Relaxed structures: Fm-3m Au(111) on P-421m BaSe3(001)

15 cells of Au(111) on 2 of BaSe3(001), with [31-4] along [110]; the film is strained by +0.5% and −3.3% in the plane and +1.9% along its normal. The learned potential PET-MAD placed the film on the substrate, for up to three pairs of terminations. DFT then relaxed up to 6 Å on each side of the interface, with the rest of the substrate held and the rest of the film rigid, and the same atoms of each slab alone.

The interface (Au75Ba24Se72), relaxed in r2SCAN+rVV10:
171
Lattice="7.3075 7.3075 0 -7.3075 7.3075 0 0 0 50.4" pbc="T T F"
Se -1.372 2.296 6.743
Se -1.373 9.604 6.743
Se 1.35 5.029 6.752
Se 1.35 12.337 6.752
Se -0.012 3.659 8.132
Se -0.012 10.967 8.132
Ba -0.002 0.019 8.667
Ba -3.657 3.667 8.664
Ba 3.65 3.667 8.664
Ba -0.002 7.326 8.667
Se -3.648 7.317 9.517
Se 3.659 7.317 9.517
Se -2.219 5.875 10.745
Se 5.088 5.875 10.745
Se -5.087 8.744 10.753
Se 2.22 8.744 10.753
Se -1.421 2.237 10.919
Se 1.414 5.074 10.916
Se -1.421 9.545 10.919
Se 1.414 12.381 10.916
Se 0 3.654 12.22
Se 0 10.961 12.22
Ba 0 0 12.945
Ba -3.654 3.654 12.945
Ba 3.654 3.654 12.945
Ba 0 7.308 12.945
Se -3.654 7.308 13.669
Se 3.654 7.308 13.669
Se -2.256 5.91 15.001
Se 5.051 5.91 15.001
Se -5.051 8.705 15.001
Se 2.256 8.705 15.001
Se -1.397 2.256 15.117
Se 1.397 5.051 15.117
Se -1.397 9.564 15.117
Se 1.397 12.359 15.117
Se 0 3.654 16.449
Se 0 10.961 16.449
Ba 0 0 17.174
Ba -3.654 3.654 17.174
Ba 3.654 3.654 17.174
Ba 0 7.308 17.174
Se -3.654 7.308 17.898
Se 3.654 7.308 17.898
Se -2.256 5.91 19.23
Se 5.051 5.91 19.23
Se -5.051 8.705 19.23
Se 2.256 8.705 19.23
Se -1.397 2.256 19.346
Se 1.397 5.051 19.346
Se -1.397 9.564 19.346
Se 1.397 12.359 19.346
Se 0 3.654 20.678
Se 0 10.961 20.678
Ba 0 0 21.402
Ba -3.654 3.654 21.402
Ba 3.654 3.654 21.402
Ba 0 7.308 21.402
Se -3.654 7.308 22.126
Se 3.654 7.308 22.126
Se -2.256 5.91 23.458
Se 5.051 5.91 23.458
Se -5.051 8.705 23.458
Se 2.256 8.705 23.458
Se -1.397 2.256 23.574
Se 1.397 5.051 23.574
Se -1.397 9.564 23.574
Se 1.397 12.359 23.574
Se 0 3.654 24.906
Se 0 10.961 24.906
Ba 0 0 25.631
Ba -3.654 3.654 25.631
Ba 3.654 3.654 25.631
Ba 0 7.308 25.631
Se -3.658 7.331 26.308
Se 3.627 7.306 26.271
Se 5.009 5.835 27.563
Se -2.166 5.98 27.612
Se -5.133 8.712 27.577
Se 2.275 8.726 27.648
Se -1.476 2.209 27.759
Se 1.489 12.395 27.941
Se 1.403 5.066 27.979
Se -1.406 9.623 27.997
Se -0.099 3.604 29.103
Se 0.038 11.032 29.245
Ba 7.059 7.25 29.768
Ba -3.377 4.164 30.064
Se 3.713 7.2 30.116
Ba 0.207 7.541 30.117
Ba -3.964 10.526 30.093
Se -3.214 7.377 30.365
Se 4.906 5.645 31.568
Se 2.821 8.897 31.674
Se -5.096 7.829 31.786
Se -0.639 4.896 31.982
Au -2.541 4.959 33.826
Au -0.044 9.417 33.804
Au -2.428 10.793 33.811
Au 2.359 10.833 33.83
Au -0.081 0.496 33.939
Au 0.031 3.294 33.871
Au -0.009 6.518 33.902
Au -2.403 7.915 33.936
Au -4.796 9.408 33.883
Au 4.832 9.355 33.95
Au -0.042 12.248 33.863
Au 2.386 4.931 33.985
Au -4.919 6.377 33.956
Au 4.808 6.418 34.02
Au 2.383 7.863 34.004
Au 0.738 2.025 36.305
Au -1.695 3.504 36.316
Au 3.175 3.466 36.33
Au 0.72 4.943 36.332
Au -4.121 4.953 36.276
Au -1.704 6.402 36.321
Au -4.127 7.867 36.337
Au 0.715 7.883 36.304
Au 0.739 10.796 36.34
Au -1.696 12.24 36.349
Au 3.155 6.422 36.364
Au 5.596 7.882 36.355
Au -1.694 9.341 36.351
Au 3.166 9.372 36.357
Au 0.734 13.71 36.356
Au -0.879 2.025 38.721
Au -3.315 3.487 38.721
Au 1.557 3.487 38.721
Au -0.879 4.948 38.721
Au 3.993 4.948 38.721
Au -3.315 6.41 38.721
Au 1.557 6.41 38.721
Au -5.751 7.871 38.721
Au -0.879 7.871 38.721
Au 3.993 7.871 38.721
Au -3.315 9.333 38.721
Au 1.557 9.333 38.721
Au -0.879 10.794 38.721
Au 1.557 12.256 38.721
Au -0.879 13.717 38.721
Au -0.07 0.561 41.142
Au -0.07 3.484 41.142
Au -2.506 4.946 41.142
Au 2.366 4.946 41.142
Au -4.941 6.407 41.142
Au -0.07 6.407 41.142
Au 4.802 6.407 41.142
Au -2.506 7.869 41.142
Au 2.366 7.869 41.142
Au -4.941 9.33 41.142
Au -0.07 9.33 41.142
Au 4.802 9.33 41.142
Au -2.505 10.792 41.142
Au 2.366 10.792 41.142
Au -0.07 12.253 41.142
Au 0.737 2.027 43.625
Au -1.699 3.488 43.625
Au 3.173 3.488 43.625
Au -4.135 4.95 43.625
Au 0.737 4.95 43.625
Au -1.699 6.411 43.625
Au 3.173 6.411 43.625
Au -4.135 7.873 43.625
Au 0.737 7.873 43.625
Au 5.609 7.873 43.625
Au -1.699 9.334 43.625
Au 3.173 9.334 43.625
Au 0.737 10.796 43.625
Au -1.699 12.257 43.625
Au 0.737 13.719 43.625

The strained slab of Fm-3m Au(111) alone (Au75), relaxed in r2SCAN+rVV10:
75
Lattice="7.3075 7.3075 0 -7.3075 7.3075 0 0 0 23.04" pbc="T T F"
Au -0.101 0.575 6.706
Au -0.101 3.498 6.706
Au -2.537 4.959 6.706
Au 2.335 4.96 6.701
Au -4.973 6.42 6.706
Au -0.1 6.421 6.705
Au 4.771 6.42 6.7
Au -2.537 7.882 6.706
Au 2.335 7.882 6.704
Au -4.972 9.344 6.706
Au -0.101 9.344 6.7
Au 4.771 9.344 6.705
Au -2.536 10.805 6.704
Au 2.335 10.805 6.701
Au -0.101 12.267 6.704
Au 0.685 2.04 9.143
Au -1.75 3.501 9.143
Au 3.121 3.502 9.143
Au -4.187 4.962 9.143
Au 0.686 4.963 9.143
Au -1.75 6.424 9.143
Au 3.121 6.424 9.143
Au -4.186 7.886 9.143
Au 0.685 7.886 9.143
Au 5.556 7.885 9.143
Au -1.75 9.348 9.143
Au 3.121 9.348 9.143
Au 0.685 10.808 9.143
Au -1.75 12.271 9.143
Au 0.685 13.731 9.143
Au -0.935 2.044 11.519
Au -3.371 3.505 11.519
Au 1.501 3.505 11.519
Au -0.935 4.967 11.519
Au 3.937 4.967 11.519
Au -3.371 6.428 11.519
Au 1.501 6.428 11.519
Au 6.373 6.428 11.519
Au -5.807 7.89 11.519
Au -0.935 7.89 11.519
Au 3.937 7.89 11.519
Au -3.371 9.351 11.519
Au 1.501 9.351 11.519
Au -0.935 10.813 11.519
Au 1.501 12.274 11.519
Au -0.126 0.58 13.94
Au -0.126 3.503 13.94
Au -2.562 4.964 13.94
Au 2.31 4.964 13.94
Au -4.997 6.426 13.94
Au -0.126 6.426 13.94
Au 4.746 6.426 13.94
Au -2.562 7.887 13.94
Au 2.31 7.887 13.94
Au -4.997 9.349 13.94
Au -0.126 9.349 13.94
Au 4.746 9.349 13.94
Au -2.562 10.81 13.94
Au 2.31 10.81 13.94
Au -0.126 12.272 13.94
Au 0.681 2.045 16.423
Au -1.755 3.507 16.423
Au 3.117 3.507 16.423
Au -4.191 4.968 16.423
Au 0.681 4.968 16.423
Au -1.755 6.43 16.423
Au 3.117 6.43 16.423
Au -4.191 7.891 16.423
Au 0.681 7.891 16.423
Au 5.552 7.891 16.423
Au -1.755 9.353 16.423
Au 3.117 9.353 16.423
Au 0.681 10.814 16.423
Au -1.755 12.276 16.423
Au 0.681 13.738 16.423
